Relaxed structures from a DFT study of atomic H adsorbed on bare GaN(10-10)

They can include metastable forms and reference structures, such as a clean host or a free molecule. Learned potentials proposed many of the starting structures, and made any amorphous part.

A slab (Ga48HN48, net moment 1 μB), relaxed in r2SCAN+rVV10 with the first 48 atoms held:
97
Lattice="10.8451 0 0 -4.9375 9.0948 0 0 0 26" pbc="T T F"
N 8.517 0.959 5
N 0.464 2.475 5
N 3.256 3.991 5
N 6.048 5.507 5
N -2.005 7.022 5
N 0.787 8.538 5
Ga 1.319 0.9 5.248
Ga 4.111 2.416 5.248
Ga 6.903 3.932 5.249
Ga -1.15 5.448 5.248
Ga 1.642 6.963 5.248
Ga 4.434 8.479 5.248
Ga 6.825 0.746 5.797
Ga -1.228 2.262 5.797
Ga 1.564 3.777 5.797
Ga 4.356 5.293 5.797
Ga -3.697 6.809 5.797
Ga -0.904 8.325 5.797
N 3.105 0.939 5.881
N 5.897 2.455 5.882
N -2.155 3.97 5.882
N 0.637 5.486 5.881
N 3.429 7.002 5.881
N -4.624 8.518 5.881
N 7.118 0.207 7.729
N -0.935 1.723 7.729
N 1.857 3.238 7.729
N 4.649 4.754 7.729
N -3.404 6.27 7.729
N -0.612 7.786 7.729
Ga -0.011 0.02 7.779
Ga 2.781 1.536 7.779
Ga 5.574 3.052 7.779
Ga -2.48 4.567 7.779
Ga 0.313 6.083 7.779
Ga 3.105 7.599 7.779
N 1.699 0.199 8.649
Ga 8.215 1.515 8.622
N 4.491 1.715 8.649
Ga 0.163 3.03 8.622
N 7.283 3.232 8.65
Ga 2.955 4.546 8.622
N -0.769 4.747 8.649
Ga 5.747 6.062 8.622
N 2.023 6.262 8.649
Ga -2.306 7.577 8.622
N 4.815 7.778 8.649
Ga 0.486 9.093 8.622
Ga 1.393 0.763 10.494
N 8.518 0.954 10.482
Ga 4.191 2.27 10.505
N 0.464 2.475 10.481
Ga 6.974 3.794 10.509
N 3.26 3.986 10.482
Ga -1.074 5.307 10.506
N 6.052 5.513 10.482
Ga 1.719 6.828 10.508
N -2.003 7.019 10.472
Ga 4.512 8.332 10.505
N 0.78 8.538 10.482
Ga 6.803 0.775 11.349
Ga 9.592 2.301 11.341
Ga 1.545 3.82 11.341
Ga 4.344 5.328 11.349
N 3.082 0.954 11.402
N 5.88 2.479 11.406
N 8.671 3.998 11.399
N 0.623 5.517 11.399
Ga -3.689 6.838 11.376
N 3.417 7.03 11.406
Ga -0.932 8.335 11.376
N -4.625 8.546 11.402
N 7.132 0.184 13.25
N -0.916 1.692 13.244
N 1.873 3.206 13.244
N 4.661 4.729 13.25
N -3.388 6.269 13.241
N -0.619 7.772 13.24
Ga 2.835 1.519 13.27
Ga 5.588 3.022 13.341
Ga 8.365 4.554 13.329
Ga 0.323 6.077 13.329
Ga 3.122 7.571 13.341
Ga 5.881 9.061 13.271
Ga 0.074 3.193 13.843
Ga 5.339 0.129 13.876
Ga 8.135 1.664 13.873
Ga 2.873 4.695 13.873
Ga 5.683 6.203 13.876
N 1.706 0.188 14.118
N 4.484 1.712 14.142
N 7.282 3.236 14.132
N -0.777 4.76 14.115
N 2.019 6.267 14.132
N 4.821 7.782 14.142
Ga -2.286 7.54 14.254
H 1.549 0.477 15.083
